Relaxed structures: Fm-3m BaO(100) on Pnnm OsSb2(010)

5 cells of BaO(100) on 4 of OsSb2(010), with [031] along [102]; the film is strained by +4.6% and −3.5% in the plane and −0.2% along its normal. The learned potential PET-MAD placed the film on the substrate, for up to three pairs of terminations. DFT then relaxed up to 6 Å on each side of the interface, with the rest of the substrate held and the rest of the film rigid, and the same atoms of each slab alone.

The interface (35 Ba, 35 O, 28 Os and 56 Sb atoms), relaxed in r2SCAN+rVV10:
154
Lattice="6.4512 5.95 0 -6.4512 5.95 0 0 0 56" pbc="T T F"
Sb -1.617 4.148 6.896
Sb 1.609 4.148 6.896
Sb -1.616 10.098 6.896
Sb 1.609 10.098 6.896
Os -3.227 5.864 8.132
Os -0.002 5.864 8.132
Os 3.224 5.864 8.132
Os -0.002 11.814 8.132
Sb -1.615 1.901 8.851
Sb 1.611 1.901 8.851
Sb -1.615 7.851 8.851
Sb 1.611 7.851 8.851
Sb -3.228 4.85 10.427
Sb -0.002 4.85 10.427
Sb 3.224 4.85 10.427
Sb -0.002 10.8 10.427
Os -1.616 2.957 11.33
Os 1.61 2.957 11.33
Os -1.616 8.907 11.33
Os 1.61 8.907 11.33
Sb 0 1.079 12.284
Sb -3.226 7.029 12.284
Sb 0 7.029 12.284
Sb 3.226 7.029 12.284
Sb -1.613 4.054 13.739
Sb 1.613 4.054 13.739
Sb -1.613 10.004 13.739
Sb 1.613 10.004 13.739
Os 0 0 14.687
Os -3.226 5.95 14.687
Os 0 5.95 14.687
Os 3.226 5.95 14.687
Sb -1.613 1.896 15.636
Sb 1.613 1.896 15.636
Sb -1.613 7.846 15.636
Sb 1.613 7.846 15.636
Sb -3.226 4.871 17.091
Sb 0 4.871 17.091
Sb 3.226 4.871 17.091
Sb 0 10.821 17.091
Os -1.613 2.975 18.039
Os 1.613 2.975 18.039
Os -1.613 8.925 18.039
Os 1.613 8.925 18.039
Sb 0 1.079 18.987
Sb -3.226 7.029 18.987
Sb 0 7.029 18.987
Sb 3.226 7.029 18.987
Sb -1.613 4.054 20.442
Sb 1.613 4.054 20.442
Sb -1.613 10.004 20.442
Sb 1.613 10.004 20.442
Os 0 0 21.39
Os -3.226 5.95 21.39
Os 0 5.95 21.39
Os 3.226 5.95 21.39
Sb -1.613 1.896 22.339
Sb 1.613 1.896 22.339
Sb -1.613 7.846 22.339
Sb 1.613 7.846 22.339
Sb -3.226 4.871 23.794
Sb 0 4.871 23.794
Sb 3.226 4.871 23.794
Sb 0 10.821 23.794
Os 1.615 8.936 24.747
Os -1.611 2.987 24.75
Os 1.612 2.989 24.752
Os -1.614 8.936 24.751
Sb 0.002 1.097 25.671
Sb -3.228 7.049 25.676
Sb 0.001 7.049 25.671
Sb 3.228 7.047 25.67
Sb -1.606 4.066 27.191
Sb 1.613 4.059 27.202
Sb -1.614 10.003 27.193
Sb 1.618 10.015 27.181
Os -0.001 0.061 27.962
Os -3.22 6.02 27.972
Os -0.004 6.035 27.971
Os 3.232 6.026 27.966
Sb -1.606 1.827 29.145
Sb 1.629 7.806 29.129
Sb 1.601 1.83 29.156
Sb -1.61 7.793 29.152
Ba -4.444 4.216 32.435
Ba -0.56 3.047 32.492
Ba 4.574 5.425 32.454
Ba 0.674 6.607 32.506
Ba -3.181 7.806 32.529
O 2.129 4.309 32.693
O -1.767 5.475 32.674
O -5.633 6.64 32.68
O 3.441 7.866 32.702
O -0.436 9.062 32.701
O -0.541 3.051 35.198
O -4.417 4.239 35.182
Ba 2.017 4.24 35.249
Ba -1.873 5.412 35.242
O 4.606 5.431 35.179
Ba -5.738 6.599 35.233
O 0.725 6.62 35.194
O -3.136 7.81 35.208
Ba 3.302 7.8 35.232
Ba -0.56 9.002 35.24
Ba -0.554 3.051 38.006
Ba -4.425 4.241 38.006
O 2.026 4.241 38.006
O -1.845 5.431 38.006
Ba 4.606 5.431 38.006
O -5.715 6.621 38.006
Ba 0.736 6.621 38.006
Ba -3.135 7.811 38.006
O 3.316 7.811 38.006
O -0.554 9.001 38.006
O -0.554 3.051 40.759
O -4.425 4.241 40.759
Ba 2.026 4.241 40.759
Ba -1.845 5.431 40.759
O 4.606 5.431 40.759
Ba -5.715 6.621 40.759
O 0.736 6.621 40.759
O -3.135 7.811 40.759
Ba 3.316 7.811 40.759
Ba -0.554 9.001 40.759
Ba -0.554 3.051 43.512
Ba -4.425 4.241 43.512
O 2.026 4.241 43.512
O -1.845 5.431 43.512
Ba 4.606 5.431 43.512
O -5.715 6.621 43.512
Ba 0.736 6.621 43.512
Ba -3.135 7.811 43.512
O 3.316 7.811 43.512
O -0.554 9.001 43.512
O -0.567 3.05 46.343
O -4.438 4.24 46.343
Ba 2.032 4.248 46.28
Ba -1.839 5.438 46.28
O 4.594 5.43 46.343
Ba -5.71 6.628 46.28
O 0.723 6.62 46.343
O -3.147 7.81 46.343
Ba 3.322 7.818 46.28
Ba -0.549 9.008 46.28
O 2.023 4.231 48.859
O -1.848 5.421 48.859
O -5.718 6.611 48.859
O 3.313 7.801 48.859
O -0.558 8.991 48.859
Ba -0.556 3.05 48.997
Ba -4.426 4.24 48.997
Ba 4.605 5.43 48.997
Ba 0.734 6.62 48.997
Ba -3.136 7.81 48.997

The strained slab of Fm-3m BaO(100) alone (35 Ba and 35 O atoms), relaxed in r2SCAN+rVV10:
70
Lattice="6.4512 5.95 0 -6.4512 5.95 0 0 0 30.24" pbc="T T F"
Ba -0.528 3.05 6.897
Ba -4.399 4.241 6.896
Ba 4.633 5.43 6.896
Ba 0.763 6.62 6.896
Ba -3.109 7.81 6.897
O 0.592 0.597 7.029
O 1.882 4.169 7.029
O -1.989 5.357 7.03
O 3.172 7.738 7.03
O -0.699 8.928 7.03
O -0.571 3.035 9.531
O -4.442 4.225 9.532
O 4.589 5.415 9.532
O 0.718 6.605 9.532
O -3.152 7.795 9.531
Ba 2.041 4.244 9.608
Ba -1.829 5.433 9.607
Ba -5.7 6.623 9.608
Ba 3.332 7.814 9.606
Ba -0.54 9.003 9.607
Ba -0.559 3.043 12.372
Ba -4.43 4.233 12.372
O 2.021 4.233 12.372
O -1.85 5.423 12.372
Ba 4.601 5.423 12.372
O -5.721 6.613 12.372
Ba 0.731 6.613 12.372
Ba -3.14 7.803 12.372
O 3.311 7.803 12.372
O -0.559 8.993 12.372
O -0.559 3.043 15.125
O -4.43 4.233 15.125
Ba 2.021 4.233 15.125
Ba -1.85 5.423 15.125
O 4.601 5.423 15.125
Ba -5.721 6.613 15.125
O 0.731 6.613 15.125
O -3.14 7.803 15.125
Ba 3.311 7.803 15.125
Ba -0.559 8.993 15.125
Ba -0.559 3.043 17.878
Ba -4.43 4.233 17.878
O 2.021 4.233 17.878
O -1.85 5.423 17.878
Ba 4.601 5.423 17.878
O -5.721 6.613 17.878
Ba 0.731 6.613 17.878
Ba -3.14 7.803 17.878
O 3.311 7.803 17.878
O -0.559 8.993 17.878
Ba 2.027 4.24 20.647
Ba -1.844 5.43 20.647
Ba -5.715 6.62 20.647
Ba 3.317 7.81 20.647
Ba -0.554 9 20.647
O -0.572 3.042 20.71
O -4.443 4.232 20.71
O 4.589 5.422 20.71
O 0.718 6.612 20.71
O -3.153 7.802 20.71
O 2.018 4.223 23.226
O -1.853 5.413 23.226
O -5.723 6.603 23.226
O 3.308 7.793 23.226
O -0.563 8.983 23.226
Ba -0.561 3.042 23.364
Ba -4.432 4.232 23.364
Ba 4.6 5.422 23.364
Ba 0.729 6.612 23.364
Ba -3.141 7.802 23.364
